Relaxed surfaces of PtInGe (F-43m)

Miller indices refer to the conventional cell with roughly a = 6.2 Å. A slab's termination, or an adsorbate's site, needn't be the most stable one. Unless it was free, the lattice is the bulk crystal's, which may come from another functional.

A (111) slab (4 Ge, 4 In and 4 Pt atoms), relaxed in r2SCAN with the first 6 atoms held:
12
Lattice="4.4023 0 0 -2.2011 3.8125 0 0 0 26.9206" pbc="T T F"
In 0 0 10.764
Pt 0 2.542 11.663
Ge 2.201 1.271 12.562
In 0 2.542 14.359
Pt 2.201 1.271 15.258
Ge 0 0 16.156
In 2.201 1.271 7.144
Pt 0 0 8.11
Ge 0 2.542 8.927
In 2.201 1.271 17.966
Pt 0 0 18.84
Ge 0 2.542 19.607

A (331) slab (10 Ge, 10 In and 10 Pt atoms), relaxed in r2SCAN with the first 12 atoms held:
30
Lattice="4.4023 0 0 2.2011 9.5945 0 0 0 27.9087" pbc="T T F"
In 2.201 2.525 11.455
Pt 4.402 1.01 11.812
Ge 4.402 9.09 12.169
In 4.402 6.06 12.883
Pt 2.201 4.545 13.24
Ge 4.402 3.03 13.597
In 0 0 14.311
Pt 4.402 8.08 14.669
Ge 2.201 6.565 15.026
In 2.201 3.535 15.74
Pt 4.402 2.02 16.097
Ge 2.201 0.505 16.454
In 2.2 1.479 7.203
Pt 2.2 9.522 7.774
Ge 4.403 8.154 8.002
In 4.405 5.04 8.333
Pt 2.205 3.553 8.951
Ge 4.402 2.018 9.296
In 2.2 8.463 10.182
Pt 4.401 6.924 10.35
Ge 2.201 5.483 10.686
In 4.398 7.109 17.212
Pt 2.196 5.591 17.475
Ge 4.402 4.089 17.855
In 4.397 0.866 18.536
Pt 4.396 8.998 19.112
Ge 2.196 7.576 19.388
Pt 4.398 3.011 20.116
In 2.197 4.681 20.108
Ge 2.195 1.629 20.484

A (110) slab (7 Ge, 7 In and 7 Pt atoms), relaxed in r2SCAN:
21
Lattice="4.4023 0 0 0 6.2258 0 0 0 27.5468" pbc="T T F"
In 2.201 1.597 6.993
Ge 2.201 4.748 7.257
Pt 0 6.173 7.302
Ge 0 1.522 9.31
Pt 2.201 3.064 9.318
In 0 4.591 9.438
Pt 0 0.024 11.557
In 2.201 1.58 11.567
Ge 2.201 4.676 11.578
Ge 0 1.575 13.773
Pt 2.201 3.145 13.773
In 0 4.703 13.773
Pt 0 0.024 15.989
In 2.201 1.58 15.98
Ge 2.201 4.676 15.969
In 0 4.591 18.109
Ge 0 1.522 18.236
Pt 2.201 3.064 18.229
Pt 0 6.173 20.244
Ge 2.201 4.748 20.29
In 2.201 1.597 20.554

A (100) slab (10 Ge, 10 In and 10 Pt atoms), relaxed in r2SCAN:
30
Lattice="6.2258 0 0 0 6.2258 0 0 0 29.9044" pbc="T T F"
Pt 0 0 7.777
In 1.813 1.825 8.557
In 4.412 4.4 8.557
Ge 4.734 1.506 8.902
Ge 1.491 4.72 8.902
Pt 3.113 0 10.254
Pt 0 3.113 10.312
Ge 1.562 1.565 11.779
Ge 4.663 4.661 11.779
In 4.661 1.539 11.86
In 1.565 4.686 11.86
Pt 0 0 13.408
Pt 3.113 3.113 13.393
In 1.563 1.556 14.952
Ge 4.666 1.556 14.952
Ge 1.56 4.669 14.952
In 4.662 4.669 14.952
Pt 3.113 0 16.511
Pt 0 3.113 16.497
In 4.661 1.574 18.044
In 1.565 4.652 18.044
Ge 1.562 1.548 18.125
Ge 4.663 4.678 18.125
Pt 0 0 19.592
Pt 3.113 3.113 19.65
Ge 4.734 1.607 21.002
Ge 1.491 4.619 21.002
In 1.813 1.288 21.348
In 4.412 4.938 21.348
Pt 0 3.113 22.127
